Relaxed point defects in FeCo10B3 (Fm-3m)

Each is one defect in a periodic cell, named by the atoms that it adds and removes. Nearby atoms may have rearranged, and its site needn't be the most stable one. Unless it was free, the lattice is the bulk crystal's, which may come from another functional.

One interstitial Ne atom (B24Co80Fe8Ne, net moment 141.2 μB), relaxed in r2SCAN with the lattice free:
113
Lattice="0 10.3716 0 -10.3716 0 0 0 0 10.3716" pbc="T T T"
Co -6.439 1.24 1.237
Co -3.942 1.24 1.237
Co -9.141 3.942 1.217
Co -1.24 3.942 1.217
Co -9.141 6.412 1.217
Co -1.24 6.412 1.217
Co -6.439 9.114 1.237
Co -3.942 9.114 1.237
Co -0.005 1.715 1.712
Co -5.191 3.423 1.737
Co -6.915 5.177 1.712
Co -3.467 5.177 1.712
Co -5.191 6.931 1.737
Co -0.005 8.639 1.712
Co -8.623 10.363 1.737
Co -1.759 10.363 1.737
B -0.005 5.177 2.329
B -5.191 10.363 2.267
Fe -7.809 2.609 2.606
Fe -2.573 2.609 2.606
Fe -7.809 7.745 2.606
Fe -2.573 7.745 2.606
B -5.191 5.177 2.879
B -0.005 10.363 2.879
Co -5.191 1.74 3.42
Co -0.005 3.365 3.362
Co -8.565 5.177 3.362
Co -1.816 5.177 3.362
Co -0.005 6.989 3.362
Co -5.191 8.614 3.42
Co -6.94 10.363 3.42
Co -3.442 10.363 3.42
Co -9.141 1.22 3.938
Co -1.24 1.22 3.938
Co -6.42 3.942 3.938
Co -3.961 3.942 3.938
Co -6.42 6.412 3.938
Co -3.961 6.412 3.938
Co -9.141 9.134 3.938
Co -1.24 9.134 3.938
Co -6.915 1.715 5.174
Co -3.467 1.715 5.174
B -0.005 2.333 5.174
B -5.191 2.883 5.174
Co -8.565 3.365 5.174
Co -1.816 3.365 5.174
B -7.532 5.177 5.174
B -2.849 5.177 5.174
Ne -0.005 5.177 5.174
Co -8.565 6.989 5.174
Co -1.816 6.989 5.174
B -5.191 7.471 5.174
B -0.005 8.021 5.174
Co -6.915 8.639 5.174
Co -3.467 8.639 5.174
B -8.082 10.363 5.174
B -2.299 10.363 5.174
Co -9.141 1.22 6.409
Co -1.24 1.22 6.409
Co -6.42 3.942 6.409
Co -3.961 3.942 6.409
Co -6.42 6.412 6.409
Co -3.961 6.412 6.409
Co -9.141 9.134 6.409
Co -1.24 9.134 6.409
Co -5.191 1.74 6.927
Co -5.191 8.614 6.927
Co -6.94 10.363 6.927
Co -3.442 10.363 6.927
Co -0.005 3.365 6.985
Co -8.565 5.177 6.985
Co -1.816 5.177 6.985
Co -0.005 6.989 6.985
B -5.191 5.177 7.468
B -0.005 10.363 7.468
Fe -7.809 2.609 7.741
Fe -2.573 2.609 7.741
Fe -7.809 7.745 7.741
Fe -2.573 7.745 7.741
B -0.005 5.177 8.018
B -5.191 10.363 8.08
Co -0.005 1.715 8.635
Co -5.191 3.423 8.61
Co -6.915 5.177 8.635
Co -3.467 5.177 8.635
Co -5.191 6.931 8.61
Co -0.005 8.639 8.635
Co -8.623 10.363 8.61
Co -1.759 10.363 8.61
Co -6.439 1.24 9.111
Co -3.942 1.24 9.111
Co -9.141 3.942 9.13
Co -1.24 3.942 9.13
Co -9.141 6.412 9.13
Co -1.24 6.412 9.13
Co -6.439 9.114 9.111
Co -3.942 9.114 9.111
Co -8.623 1.74 10.359
Co -1.759 1.74 10.359
B -5.191 2.271 10.359
B -0.005 2.883 10.359
Co -6.94 3.423 10.359
Co -3.442 3.423 10.359
B -8.082 5.177 10.359
B -2.299 5.177 10.359
Co -6.94 6.931 10.359
Co -3.442 6.931 10.359
B -0.005 7.471 10.359
B -5.191 8.083 10.359
Co -8.623 8.614 10.359
Co -1.759 8.614 10.359
B -7.47 10.363 10.359
B -2.911 10.363 10.359
